Relaxed point defects in Ag2BeSiTe4 (I-4)

Each is one defect in a periodic cell, named by the atoms that it adds and removes. Nearby atoms may have rearranged, and its site needn't be the most stable one. Unless it was free, the lattice is the bulk crystal's, which may come from another functional.

One Te vacancy (Ag12Be6Si6Te23, charge +2), relaxed in r2SCAN:
47
Lattice="-9.3961 3.132 -5.724 -3.132 9.3961 5.724 3.132 9.3961 -5.724" pbc="T T T"
Ag -6.322 9.343 -8.61
Te -4.644 11.038 -7.158
Te -7.79 13.798 -7.165
Te -7.825 7.615 -7.063
Be -6.537 12.019 -6.17
Be -6.351 6.271 -5.675
Ag -9.404 9.449 -5.676
Ag -3.116 9.291 -5.626
Te 1.334 7.785 -4.374
Te -1.277 10.912 -4.409
Te -7.591 17.214 -4.419
Te -7.641 4.704 -4.328
Te -4.971 7.767 -4.31
Te -7.59 11.051 -4.284
Si -6.292 3.118 -2.902
Ag -9.423 6.291 -2.879
Si -0.02 9.325 -2.887
Si -6.254 9.405 -2.872
Ag -9.452 12.61 -2.852
Ag -3.211 6.231 -2.758
Ag -2.686 12.208 -2.506
Si -6.525 16.085 -2.517
Te -1.552 1.802 -1.371
Te -7.869 8.068 -1.402
Te -1.626 8.067 -1.372
Te -10.899 10.728 -1.403
Te -4.699 10.773 -1.37
Te -1.589 14.394 -1.389
Te -4.574 17.04 -1.403
Te -4.713 4.35 -1.34
Te -7.871 14.378 -1.341
Ag -5.837 6.575 -0.413
Ag -0.036 12.473 -0.09
Be -3.089 3.102 -0.02
Be -9.374 9.427 -0.016
Be -3.135 9.445 -0.003
Ag -12.505 12.489 -0.023
Ag -6.247 12.577 0.039
Be -3.143 15.617 0.065
Te -8.078 10.972 1.333
Te -1.827 4.677 1.366
Te -4.428 7.938 1.437
Te -1.814 10.988 1.375
Te -4.485 14.146 1.437
Si -3.108 6.287 2.84
Ag -6.26 9.523 2.826
Si -3.132 12.556 2.877

One Te vacancy (Ag12Be6Si6Te23, charge -2), loosely relaxed in r2SCAN:
47
Lattice="-9.3961 3.132 -5.724 -3.132 9.3961 5.724 3.132 9.3961 -5.724" pbc="T T T"
Ag -6.423 9.333 -8.695
Si -3.197 12.521 -8.639
Ag -6.328 15.582 -8.57
Te -4.721 11.086 -7.218
Te -7.883 7.604 -7.057
Te -7.155 14.221 -6.362
Ag -3.193 9.22 -5.88
Be -6.235 12.249 -5.874
Be -6.314 6.218 -5.782
Be -0.111 12.482 -5.75
Be -6.311 18.763 -5.684
Ag -9.337 15.798 -5.551
Te -1.429 10.871 -4.569
Te -7.668 4.704 -4.379
Te -5.003 7.786 -4.377
Te 1.224 7.803 -4.334
Te -7.565 11.016 -4.303
Te -7.475 17.327 -4.159
Si -6.018 15.32 -3.167
Si -6.266 9.393 -2.864
Si -0.009 15.616 -2.862
Ag -3.176 6.336 -2.839
Si 0.155 9.676 -2.756
Ag -9.423 12.603 -2.812
Ag -2.804 12.259 -2.716
Ag -3.279 18.828 -2.746
Te -1.608 1.813 -1.369
Te -4.708 4.439 -1.444
Te -7.887 8.073 -1.402
Te -1.63 8.132 -1.414
Te -10.924 10.691 -1.416
Te -4.693 10.758 -1.365
Te -1.604 14.305 -1.386
Te -7.86 14.418 -1.442
Te -4.699 16.875 -1.439
Ag -5.946 6.514 -0.281
Ag -6.317 12.623 -0.052
Ag -0.093 6.341 0.031
Be -3.132 9.375 -0.008
Be -3.151 15.709 -0.045
Ag -0.068 18.687 0.013
Te -8.08 10.98 1.343
Te -1.864 4.607 1.379
Te -1.829 10.988 1.36
Te -4.487 14.144 1.374
Te -4.459 7.926 1.505
Si -3.179 12.552 2.856

One Te vacancy (Ag12Be6Si6Te23, charge +1, atomic moments summing to 0.5 μB), relaxed in r2SCAN:
47
Lattice="-9.3961 3.132 -5.724 -3.132 9.3961 5.724 3.132 9.3961 -5.724" pbc="T T T"
Ag -6.29 9.365 -8.588
Ag -6.294 15.672 -8.592
Te -7.831 7.62 -7.071
Te -4.641 11.078 -7.122
Te -7.813 13.814 -7.127
Be -6.551 12.035 -6.157
Be -6.316 6.264 -5.73
Ag -9.411 9.451 -5.689
Ag -9.381 15.694 -5.743
Be -6.291 18.796 -5.708
Ag -9.384 21.896 -5.737
Ag -3.131 9.328 -5.584
Te 1.338 7.782 -4.352
Te -1.272 10.94 -4.388
Te -7.626 4.719 -4.336
Te -4.984 7.775 -4.319
Te -7.609 11.051 -4.277
Te -7.57 17.234 -4.341
Si -6.29 3.118 -2.907
Si -0.009 9.341 -2.884
Si -6.269 9.398 -2.867
Si -6.217 15.668 -2.857
Ag -3.196 6.233 -2.791
Ag -9.445 12.649 -2.8
Ag -3.189 18.833 -2.821
Ag -2.718 12.227 -2.5
Te -1.566 1.798 -1.395
Te -7.885 8.071 -1.388
Te -1.632 8.081 -1.38
Te -10.906 10.732 -1.402
Te -4.72 10.779 -1.359
Te -7.859 14.396 -1.37
Te -1.595 14.404 -1.386
Te -4.676 17.025 -1.352
Te -4.704 4.364 -1.348
Ag -5.849 6.576 -0.395
Be -3.083 3.106 -0.023
Be -3.137 9.459 0
Ag -6.305 12.596 0.019
Be -3.174 15.685 0.008
Te -1.823 4.682 1.371
Te -4.429 7.951 1.443
Te -8.08 10.949 1.357
Te -1.804 11.002 1.363
Te -4.48 14.144 1.398
Si -3.115 6.291 2.846
Si -3.138 12.564 2.86

One Be vacancy (Ag12Be5Si6Te24, charge -2), relaxed in r2SCAN:
47
Lattice="-9.3961 3.132 -5.724 -3.132 9.3961 5.724 3.132 9.3961 -5.724" pbc="T T T"
Ag -6.238 12.509 -11.409
Si -3.094 12.449 -8.612
Ag -6.185 9.507 -8.507
Ag -6.364 15.548 -8.506
Te -7.808 7.619 -7.102
Te -4.735 11.391 -7.096
Te -7.84 13.729 -7.035
Ag -3.267 9.466 -5.836
Ag -9.341 15.658 -5.802
Be -6.268 6.255 -5.744
Be -0.033 12.526 -5.746
Be -6.251 18.736 -5.74
Ag -9.369 9.442 -5.601
Ag -3.137 15.541 -5.567
Te -7.438 10.948 -4.384
Te -1.405 11.006 -4.391
Te -5.119 14.07 -4.384
Te -7.55 4.71 -4.331
Te -4.952 7.79 -4.349
Te 1.292 7.849 -4.303
Te -7.602 17.28 -4.302
Ag -9.293 12.438 -2.953
Ag -3.127 6.281 -2.873
Si -6.351 9.331 -2.86
Si -0.042 9.503 -2.857
Ag -3.231 12.64 -2.944
Si 0.011 15.644 -2.854
Si -6.205 15.688 -2.865
Ag -3.137 18.786 -2.863
Te -1.577 1.802 -1.379
Te -4.651 4.464 -1.419
Te -1.587 8.062 -1.393
Te -10.904 10.715 -1.393
Te -4.668 10.67 -1.431
Te -1.611 14.345 -1.381
Te -7.859 14.356 -1.421
Te -7.857 7.947 -1.335
Te -4.684 17.046 -1.318
Ag -6.21 12.552 -0.087
Be -3.132 9.383 -0.032
Be -3.122 15.708 0.007
Te -8.009 10.925 1.293
Te -1.811 4.651 1.387
Te -4.44 7.835 1.385
Te -1.792 10.931 1.37
Te -4.432 14.113 1.373
Si -3.102 12.521 2.858

One Be vacancy (Ag12Be5Si6Te24, charge -1, atomic moments summing to 0.7 μB), relaxed in r2SCAN:
47
Lattice="-9.3961 3.132 -5.724 -3.132 9.3961 5.724 3.132 9.3961 -5.724" pbc="T T T"
Ag -6.234 12.515 -11.424
Ag -6.211 9.468 -8.538
Ag -6.352 15.574 -8.521
Te -7.811 7.619 -7.094
Te -4.767 11.359 -7.124
Te -7.812 13.746 -7.048
Ag -3.258 9.483 -5.785
Ag -9.35 15.669 -5.76
Be -6.267 6.25 -5.741
Be -6.251 18.754 -5.734
Ag -9.39 9.438 -5.598
Ag -3.152 15.52 -5.576
Te -7.438 10.949 -4.401
Te -1.385 11.026 -4.37
Te -5.146 14.066 -4.384
Te -7.565 4.717 -4.328
Te -4.952 7.802 -4.35
Te 1.31 7.838 -4.325
Te -7.589 17.271 -4.311
Ag -9.286 12.432 -2.957
Si -6.229 3.068 -2.895
Ag -3.128 6.281 -2.881
Si -0.027 9.462 -2.863
Ag -3.243 12.649 -2.946
Si -6.342 9.34 -2.845
Si -6.211 15.689 -2.843
Si 0.011 15.653 -2.847
Te -1.573 1.795 -1.394
Te -4.653 4.466 -1.416
Te -1.589 8.059 -1.393
Te -10.9 10.721 -1.392
Te -4.66 10.68 -1.427
Te -7.862 14.349 -1.415
Te -1.613 14.341 -1.388
Te -7.855 7.96 -1.323
Te -4.684 17.061 -1.32
Ag -6.211 12.549 -0.081
Be -3.143 3.124 -0.026
Be -3.131 9.383 -0.018
Be -3.133 15.701 0.002
Te -8.01 10.931 1.303
Te -1.811 4.652 1.395
Te -4.444 7.821 1.372
Te -1.788 10.922 1.377
Te -4.434 14.113 1.372
Ag -6.258 9.385 2.846
Si -3.101 12.525 2.856

One Si vacancy (Ag12Be6Si5Te24, charge -4), relaxed in r2SCAN:
47
Lattice="-9.3961 3.132 -5.724 -3.132 9.3961 5.724 3.132 9.3961 -5.724" pbc="T T T"
Ag -6.277 12.516 -11.413
Ag -6.14 9.225 -8.714
Si -3.127 12.461 -8.563
Ag -6.339 15.689 -8.428
Te -7.804 7.554 -7.079
Te -4.662 11.065 -7.123
Te -7.796 13.793 -6.968
Ag -2.952 9.267 -5.768
Be -6.31 6.067 -5.716
Ag -9.359 9.421 -5.72
Be -6.048 12.466 -5.699
Ag -9.321 15.846 -5.687
Be -6.46 18.85 -5.736
Ag -3.255 15.518 -5.629
Te -4.993 7.795 -4.398
Te -7.411 17.224 -4.36
Te -7.549 10.987 -4.327
Te -1.284 10.985 -4.302
Te -5.092 14.052 -4.281
Te -7.671 4.702 -4.193
Te 1.394 7.764 -4.239
Ag -3.137 6.265 -2.95
Ag -3.223 12.563 -3.016
Si -6.272 9.359 -2.851
Si 0.07 9.408 -2.839
Ag -9.298 12.691 -2.799
Ag -3.235 18.706 -2.712
Te -10.951 10.836 -1.511
Te -1.594 1.789 -1.414
Te -4.653 4.457 -1.395
Te -1.606 8.078 -1.413
Te -4.699 10.75 -1.366
Te -1.623 14.355 -1.438
Te -7.861 14.508 -1.41
Te -4.686 16.817 -1.435
Te -7.88 8.122 -1.31
Ag -6.41 12.651 -0.057
Be -3.1 15.821 -0.052
Be -3.126 3.118 -0.015
Be -3.159 9.419 -0.023
Te -4.489 7.85 1.331
Te -1.804 10.99 1.325
Te -4.416 14.127 1.314
Te -1.802 4.685 1.382
Te -8.09 10.928 1.369
Si -3.169 6.291 2.845
Si -3.131 12.555 2.836

One Si vacancy (Ag12Be6Si5Te24, charge -3, atomic moments summing to 0.7 μB), relaxed in r2SCAN:
47
Lattice="-9.3961 3.132 -5.724 -3.132 9.3961 5.724 3.132 9.3961 -5.724" pbc="T T T"
Ag -6.267 12.525 -11.419
Ag -6.12 9.222 -8.65
Si -3.13 12.464 -8.563
Ag -6.332 15.69 -8.454
Te -7.798 7.548 -7.077
Te -4.662 11.089 -7.08
Te -7.824 13.818 -6.999
Ag -2.952 9.248 -5.766
Be -6.299 6.065 -5.719
Ag -9.36 9.417 -5.725
Be -6.121 12.504 -5.704
Ag -3.203 15.549 -5.675
Ag -9.401 15.805 -5.711
Be -6.393 18.806 -5.732
Te -4.988 7.791 -4.403
Te -7.455 17.165 -4.403
Te -7.564 11.002 -4.323
Te -1.299 10.979 -4.308
Te -5.065 14.108 -4.323
Te -7.661 4.701 -4.2
Te 1.412 7.773 -4.231
Ag -3.135 6.257 -2.955
Ag -3.21 12.59 -2.966
Si -6.259 9.375 -2.87
Si 0.048 9.394 -2.838
Ag -9.32 12.675 -2.766
Ag -3.229 18.719 -2.715
Te -10.938 10.8 -1.463
Te -4.671 16.813 -1.454
Te -1.593 1.79 -1.406
Te -4.644 4.45 -1.401
Te -1.614 8.068 -1.408
Te -4.702 10.767 -1.372
Te -1.64 14.381 -1.426
Te -7.856 14.506 -1.429
Te -7.853 8.106 -1.338
Ag -6.418 12.648 -0.067
Be -3.125 3.114 -0.011
Be -3.159 9.422 -0.025
Be -3.107 15.834 -0.016
Te -4.484 7.863 1.346
Te -4.419 14.122 1.306
Te -1.804 4.686 1.381
Te -8.087 10.92 1.373
Te -1.81 10.965 1.354
Si -3.154 6.296 2.845
Si -3.139 12.556 2.842

One interstitial Te atom (Ag12Be6Si6Te25, charge -2), loosely relaxed in r2SCAN:
49
Lattice="-9.3961 3.132 -5.724 -3.132 9.3961 5.724 3.132 9.3961 -5.724" pbc="T T T"
Si -3.107 12.358 -8.466
Ag -6.055 8.842 -8.086
Te -7.748 13.904 -7.11
Te -4.776 11.076 -7.041
Te -7.72 7.199 -6.54
Ag -9.205 9.401 -5.84
Ag -2.997 9.393 -5.692
Be -6.277 12.501 -5.732
Be -6.324 18.702 -5.732
Be -5.893 6.225 -5.476
Te 1.274 8.594 -4.861
Te -4.925 14.079 -4.4
Te -7.602 11.044 -4.284
Te -1.413 11.183 -4.266
Te -7.598 17.148 -4.344
Te -7.311 4.733 -4.159
Te -4.705 7.812 -4.158
Te 0.867 5.924 -3.595
Si 0.028 9.574 -2.954
Ag -9.376 6.265 -2.933
Si -6.251 9.377 -2.906
Ag -9.636 12.554 -2.929
Si -6.223 15.63 -2.873
Si -0.043 15.619 -2.898
Ag -2.961 6.123 -2.755
Ag -3.249 12.612 -2.812
Te -1.502 1.965 -1.461
Te -7.946 14.339 -1.535
Te -7.848 8.052 -1.412
Te -1.492 8.122 -1.417
Te -10.973 10.669 -1.367
Te -4.703 10.691 -1.409
Te -1.59 14.308 -1.403
Te -4.594 16.938 -1.374
Te -4.649 4.367 -1.321
Ag -6.794 12.143 -0.382
Ag -12.099 12.924 -0.189
Be -3.094 9.422 -0.057
Be -3.077 3.109 0.027
Ag -6.208 6.269 -0.025
Ag -0.031 12.472 -0.017
Be -3.475 15.242 0.041
Te -5.139 13.779 1.02
Te -1.761 4.746 1.325
Te -4.422 7.877 1.349
Te -1.954 11.067 1.337
Te -8.145 10.714 1.479
Si -3.254 12.942 2.654
Ag -6.124 9.429 2.95

One interstitial Te atom (Ag12Be6Si6Te25, charge -1, atomic moments summing to 0.6 μB), loosely relaxed in r2SCAN:
49
Lattice="-9.3961 3.132 -5.724 -3.132 9.3961 5.724 3.132 9.3961 -5.724" pbc="T T T"
Si -3.111 12.405 -8.49
Ag -5.967 8.96 -8.151
Te -7.77 13.921 -7.073
Te -4.748 11.139 -7.025
Te -7.721 7.345 -6.653
Ag -9.309 9.443 -5.764
Ag -3.003 9.366 -5.727
Be -6.298 12.505 -5.718
Be -6.314 18.688 -5.72
Be -6.005 6.159 -5.525
Te 1.201 8.648 -4.821
Te -4.943 14.076 -4.403
Te -4.797 7.812 -4.256
Te -7.605 11.026 -4.276
Te -1.451 11.198 -4.313
Te -7.576 17.127 -4.326
Te -7.408 4.725 -4.183
Te 0.991 6.137 -3.691
Ag -2.999 6.191 -2.864
Ag -9.408 6.281 -2.899
Si -6.265 9.362 -2.892
Si -0.04 9.656 -2.893
Ag -9.574 12.537 -2.874
Si -0.042 15.609 -2.899
Ag -3.308 12.566 -2.849
Si -6.216 15.61 -2.85
Te -1.517 1.925 -1.451
Te -1.589 14.223 -1.478
Te -7.893 14.289 -1.456
Te -4.638 4.416 -1.379
Te -7.846 8.037 -1.395
Te -1.525 8.125 -1.439
Te -10.963 10.633 -1.365
Te -4.696 10.668 -1.401
Te -4.577 16.897 -1.354
Ag -6.679 12.153 -0.25
Ag -12.127 12.828 -0.208
Be -3.103 3.128 -0.009
Ag -6.21 6.246 -0.022
Be -3.099 9.406 -0.038
Ag -0.038 12.497 0.016
Be -3.374 15.188 -0.009
Te -4.977 13.763 1.111
Te -1.779 4.72 1.325
Te -4.429 7.857 1.352
Te -1.894 11.013 1.374
Te -8.161 10.728 1.49
Si -3.142 12.833 2.758
Ag -6.155 9.392 2.934

One interstitial Ag atom (Ag13Be6Si6Te24, charge +1), relaxed in r2SCAN:
49
Lattice="-9.3961 3.132 -5.724 -3.132 9.3961 5.724 3.132 9.3961 -5.724" pbc="T T T"
Ag -6.275 9.446 -8.581
Si -3.153 12.561 -8.561
Ag -6.281 15.674 -8.574
Te -4.742 11.229 -7.096
Te -7.809 13.885 -7.086
Te -7.767 7.667 -7.042
Ag -9.371 3.15 -5.695
Be -6.27 6.3 -5.698
Ag -3.167 9.467 -5.673
Be -6.285 12.546 -5.73
Be -0.037 12.554 -5.726
Ag -3.182 15.649 -5.727
Ag -9.347 15.729 -5.731
Te -7.589 4.752 -4.324
Te -4.951 7.843 -4.32
Te 1.322 7.849 -4.339
Te -7.609 11.012 -4.341
Te -1.327 11.01 -4.33
Te -4.972 14.086 -4.332
Te -7.581 17.29 -4.304
Si -6.321 9.404 -2.871
Si 0.004 9.431 -2.854
Ag -3.097 12.615 -2.889
Ag -3.308 18.586 -2.858
Ag -3.164 6.312 -2.831
Ag -9.413 12.52 -2.842
Si -6.283 15.669 -2.85
Si 0.017 15.652 -2.837
Te -4.67 10.77 -1.452
Te -1.576 1.829 -1.359
Te -4.681 4.489 -1.372
Te -7.877 8.084 -1.367
Te -1.585 8.095 -1.381
Te -10.945 10.74 -1.361
Te -7.916 14.367 -1.398
Te -1.597 14.364 -1.361
Te -4.756 16.959 -1.264
Ag -0.028 6.291 0.037
Be -9.41 9.405 -0.009
Be -3.125 9.421 -0.047
Ag -6.3 12.693 0.024
Be -3.116 15.687 0.019
Te -4.444 7.807 1.348
Te -1.816 4.677 1.385
Te -8.101 10.973 1.383
Te -1.759 10.995 1.39
Ag -4.794 10.853 1.455
Te -4.418 14.177 1.459
Si -3.065 12.589 2.931

One interstitial Si atom (Ag12Be6Si7Te24, charge +4), loosely relaxed in r2SCAN:
49
Lattice="-9.3961 3.132 -5.724 -3.132 9.3961 5.724 3.132 9.3961 -5.724" pbc="T T T"
Ag -6.279 9.397 -8.651
Si -3.382 12.552 -8.614
Ag -6.339 15.645 -8.647
Te -7.725 7.624 -7.054
Te -4.828 11.189 -7.102
Te -7.805 13.91 -7.115
Be -6.348 18.512 -6.036
Be -6.191 6.257 -5.761
Be -6.329 12.553 -5.752
Ag -9.317 9.403 -5.657
Ag -3.192 9.484 -5.688
Ag -9.338 15.74 -5.73
Be -0.021 12.5 -5.531
Ag -3.182 15.795 -5.538
Ag -9.334 21.646 -5.548
Te -7.67 4.756 -4.459
Te -4.959 7.848 -4.373
Te -4.895 14.015 -4.402
Te 1.215 7.744 -4.306
Te -7.584 11.026 -4.32
Te -1.372 10.985 -4.308
Te -7.53 17.297 -4.33
Si -3.149 3.062 -3.13
Si -6.267 9.437 -2.879
Ag -9.371 12.553 -2.858
Si -6.205 15.62 -2.933
Si -0.003 15.624 -2.866
Ag -3.109 18.45 -2.881
Ag -3.154 6.637 -2.781
Si -0.014 9.443 -2.831
Ag -3.186 12.509 -2.817
Te -1.641 1.783 -1.458
Te -4.651 4.414 -1.52
Te -7.807 7.965 -1.501
Te -10.896 10.697 -1.446
Te -7.796 14.318 -1.406
Te -1.618 14.316 -1.406
Te -1.497 8.124 -1.268
Te -4.694 10.733 -1.323
Te -4.8 17.008 -1.334
Be -3.081 15.824 -0.249
Be -3.091 9.452 -0.02
Ag -6.248 12.558 0.045
Te -1.81 4.706 1.327
Te -4.351 7.842 1.326
Te -1.719 10.964 1.352
Te -8.117 10.905 1.503
Te -4.452 14.148 1.609
Si -2.916 12.495 2.907

One interstitial Si atom (Ag12Be6Si7Te24, charge +3, atomic moments summing to 0.7 μB), relaxed in r2SCAN:
49
Lattice="-9.3961 3.132 -5.724 -3.132 9.3961 5.724 3.132 9.3961 -5.724" pbc="T T T"
Ag -6.269 9.41 -8.629
Si -3.339 12.522 -8.615
Ag -6.338 15.649 -8.622
Te -7.732 7.638 -7.063
Te -4.793 11.169 -7.084
Te -7.82 13.873 -7.108
Be -6.346 18.595 -5.921
Be -6.209 6.274 -5.742
Ag -9.352 9.412 -5.695
Ag -3.168 9.415 -5.696
Be -6.304 12.542 -5.749
Be -0.026 12.5 -5.573
Ag -3.169 15.763 -5.6
Ag -9.304 21.738 -5.624
Te -7.647 4.764 -4.41
Te -4.915 14.041 -4.384
Te -4.928 7.807 -4.325
Te 1.282 7.789 -4.34
Te -7.577 10.998 -4.334
Te -1.368 10.963 -4.304
Te -7.586 17.249 -4.342
Si -3.137 3.081 -3.116
Si -6.265 9.411 -2.87
Ag -9.352 12.55 -2.863
Si -6.217 15.65 -2.908
Si -0.02 15.646 -2.876
Ag -3.132 18.776 -2.86
Ag -3.146 6.345 -2.798
Si -0.014 9.404 -2.842
Ag -3.185 12.514 -2.844
Te -7.841 7.997 -1.463
Te -10.901 10.698 -1.451
Te -4.719 4.402 -1.389
Te -7.805 14.336 -1.392
Te -1.612 14.316 -1.419
Te -4.714 17.033 -1.386
Te -1.545 1.824 -1.347
Te -1.566 8.075 -1.337
Te -4.688 10.727 -1.341
Be -3.071 15.783 -0.182
Be -3.115 9.412 -0.013
Ag -6.247 12.554 0.018
Ag 0.009 12.565 -0.022
Te -1.816 4.711 1.347
Te -4.429 7.881 1.379
Te -8.201 10.892 1.389
Te -1.741 10.929 1.358
Te -4.346 14.184 1.481
Si -2.931 12.525 2.872

Te in place of one Ag atom (Ag11Be6Si6Te25, charge +3), loosely relaxed in r2SCAN:
48
Lattice="-9.3961 3.132 -5.724 -3.132 9.3961 5.724 3.132 9.3961 -5.724" pbc="T T T"
Ag -6.304 9.368 -8.592
Te -6.272 15.618 -8.604
Si -3.085 12.422 -8.465
Te -7.804 7.574 -7.087
Te -4.759 11.138 -7.095
Te -7.965 13.743 -7.028
Be -6.217 6.294 -5.778
Ag -9.344 9.411 -5.763
Be -0.019 12.47 -5.765
Ag -3.102 9.365 -5.743
Ag 3.08 9.391 -5.728
Be -6.233 12.493 -5.721
Ag -3.12 15.612 -5.658
Be -6.33 18.821 -5.696
Te -7.45 4.552 -4.409
Te 1.315 7.775 -4.373
Te -1.356 11.004 -4.352
Te -4.976 14.07 -4.359
Te -4.897 7.778 -4.348
Te -7.595 10.991 -4.338
Te -7.603 17.261 -4.349
Si -0.079 9.329 -2.98
Ag -3.12 6.238 -2.856
Si -6.162 9.449 -2.945
Ag -9.389 12.574 -2.866
Ag -3.161 12.557 -2.884
Si -6.279 15.672 -2.882
Si -0.066 15.732 -2.756
Te -1.582 1.799 -1.408
Te -4.671 4.463 -1.352
Te -1.582 8.067 -1.38
Te -4.661 10.74 -1.363
Te -10.922 10.77 -1.381
Te -7.831 14.323 -1.386
Te -1.626 14.317 -1.375
Te -4.665 16.992 -1.427
Te -7.722 8.179 -1.3
Be -3.118 9.41 -0.016
Ag -6.222 12.554 0.013
Ag -0.034 12.583 0.045
Be -3.162 15.655 -0.034
Te -1.906 4.824 1.321
Te -4.444 7.84 1.369
Te -1.808 10.94 1.378
Te -8.066 10.97 1.357
Te -4.447 14.129 1.394
Si -3.119 12.535 2.847
Ag -6.272 9.402 2.858

Te in place of one Ag atom (Ag11Be6Si6Te25, charge +1), loosely relaxed in r2SCAN:
48
Lattice="-9.3961 3.132 -5.724 -3.132 9.3961 5.724 3.132 9.3961 -5.724" pbc="T T T"
Te -6.722 15.083 -8.905
Ag -6.254 9.326 -8.602
Si -3.026 12.429 -8.556
Te -4.735 11.179 -7.153
Te -7.797 7.597 -7.053
Te -8.058 13.684 -6.941
Be -6.192 6.323 -5.731
Ag -9.339 9.415 -5.65
Ag -3.124 9.421 -5.729
Be -6.174 12.513 -5.707
Be -0.027 12.5 -5.745
Ag -9.447 15.801 -5.61
Te -7.375 4.518 -4.47
Te -4.903 14.128 -4.4
Te -7.512 17.28 -4.374
Te -4.895 7.839 -4.319
Te 1.305 7.766 -4.317
Te -7.509 11.017 -4.327
Te -1.329 10.982 -4.323
Ag -3.2 6.202 -2.851
Si -0.142 9.26 -2.89
Ag -9.348 12.551 -2.869
Ag -3.108 12.61 -2.906
Si -6.228 15.678 -2.882
Si -6.161 9.467 -2.817
Si -0.051 15.785 -2.788
Ag -3.116 18.795 -2.825
Te -7.83 8.158 -1.526
Te -1.583 1.825 -1.376
Te -10.908 10.77 -1.368
Te -4.563 10.813 -1.384
Te -7.814 14.362 -1.394
Te -1.613 14.379 -1.378
Te -4.669 17.006 -1.37
Te -4.708 4.446 -1.322
Te -1.667 7.978 -1.333
Ag -6.306 6.385 -0.087
Be -9.316 9.41 -0.059
Be -3.129 9.427 0.01
Ag -6.213 12.558 -0.007
Be -3.168 15.666 0.003
Ag -0.078 18.754 -0.011
Te -1.94 4.8 1.368
Te -4.49 7.893 1.373
Te -7.973 10.903 1.354
Te -1.799 10.954 1.412
Te -4.453 14.135 1.419
Si -3.123 12.548 2.882

Te in place of one Ag atom (Ag11Be6Si6Te25, charge +2, atomic moments summing to 0.6 μB), loosely relaxed in r2SCAN:
48
Lattice="-9.3961 3.132 -5.724 -3.132 9.3961 5.724 3.132 9.3961 -5.724" pbc="T T T"
Te -6.544 15.196 -8.958
Ag -6.269 9.321 -8.583
Si -3.004 12.375 -8.518
Te -7.807 7.583 -7.051
Te -4.737 11.154 -7.13
Te -7.972 13.756 -6.986
Be -6.169 6.32 -5.775
Ag -9.35 9.42 -5.697
Ag -3.116 9.409 -5.714
Be -6.18 12.504 -5.704
Be -0.019 12.515 -5.744
Ag 3.059 9.441 -5.622
Ag -9.444 15.77 -5.624
Te -7.3 4.492 -4.464
Te -4.912 14.1 -4.374
Te -7.54 17.268 -4.357
Te -4.902 7.817 -4.329
Te 1.316 7.77 -4.312
Te -7.565 11.019 -4.341
Te -1.331 11.003 -4.329
Ag -3.157 6.23 -2.852
Si -0.104 9.309 -2.912
Si -6.214 9.438 -2.887
Ag -9.394 12.554 -2.858
Ag -3.12 12.585 -2.878
Si -6.225 15.68 -2.876
Si -0.085 15.789 -2.778
Ag -3.121 18.777 -2.822
Te -7.851 8.108 -1.464
Te -1.588 1.82 -1.377
Te -4.652 10.765 -1.396
Te -7.814 14.345 -1.417
Te -1.621 14.365 -1.363
Te -4.668 17.004 -1.361
Te -4.68 4.445 -1.346
Te -1.627 8.039 -1.348
Te -10.958 10.802 -1.344
Ag -6.299 6.317 -0.046
Be -9.393 9.413 -0.037
Be -3.144 9.432 -0.013
Ag -6.217 12.57 -0.01
Be -3.164 15.664 0.009
Te -7.967 10.886 1.339
Te -1.945 4.851 1.355
Te -4.501 7.891 1.354
Te -1.81 10.946 1.387
Te -4.451 14.131 1.417
Si -3.121 12.537 2.874

Te in place of one Be atom (Ag12Be5Si6Te25, charge +4), loosely relaxed in r2SCAN:
48
Lattice="-9.3961 3.132 -5.724 -3.132 9.3961 5.724 3.132 9.3961 -5.724" pbc="T T T"
Ag -6.381 9.276 -8.769
Te -4.532 10.941 -7.516
Te -7.949 14.034 -7.379
Te -7.803 7.615 -7.117
Be -6.284 6.297 -5.756
Ag -3.134 9.392 -5.685
Te -6.295 12.452 -5.726
Te -7.58 4.736 -4.408
Te -4.946 7.807 -4.362
Te 1.322 7.841 -4.428
Te -1.366 11.012 -4.361
Te -7.568 17.206 -4.399
Te -4.724 14.281 -4.034
Te -7.918 10.76 -3.931
Si -6.147 3.206 -3.012
Ag -9.304 6.354 -2.976
Si -0.119 9.298 -2.976
Ag -3.149 6.277 -2.88
Si -0.012 15.648 -2.874
Si -6.195 9.286 -2.751
Ag -3.056 12.471 -2.736
Ag -9.555 12.647 -2.671
Si -6.328 15.779 -2.726
Te -1.595 1.821 -1.426
Te -4.67 4.467 -1.396
Te -1.586 8.021 -1.365
Te -4.62 17.07 -1.372
Te -7.859 8.005 -1.326
Te -10.986 10.688 -1.321
Te -4.666 10.718 -1.316
Te -7.843 14.349 -1.308
Te -1.583 14.341 -1.336
Be -3.144 3.1 -0.071
Ag -0.005 0.055 -0.043
Ag -0.034 6.188 0.011
Ag -6.185 6.263 0.015
Be -9.382 9.393 -0.01
Be -3.095 9.382 -0.004
Ag -6.194 12.556 0.018
Be -3.146 15.666 -0.007
Ag -0.051 12.517 0.059
Te -8.009 10.93 1.311
Te -1.858 4.636 1.374
Te -4.431 7.864 1.382
Te -1.82 10.933 1.398
Te -4.45 14.151 1.386
Ag -6.226 9.418 2.836
Si -3.132 12.561 2.846
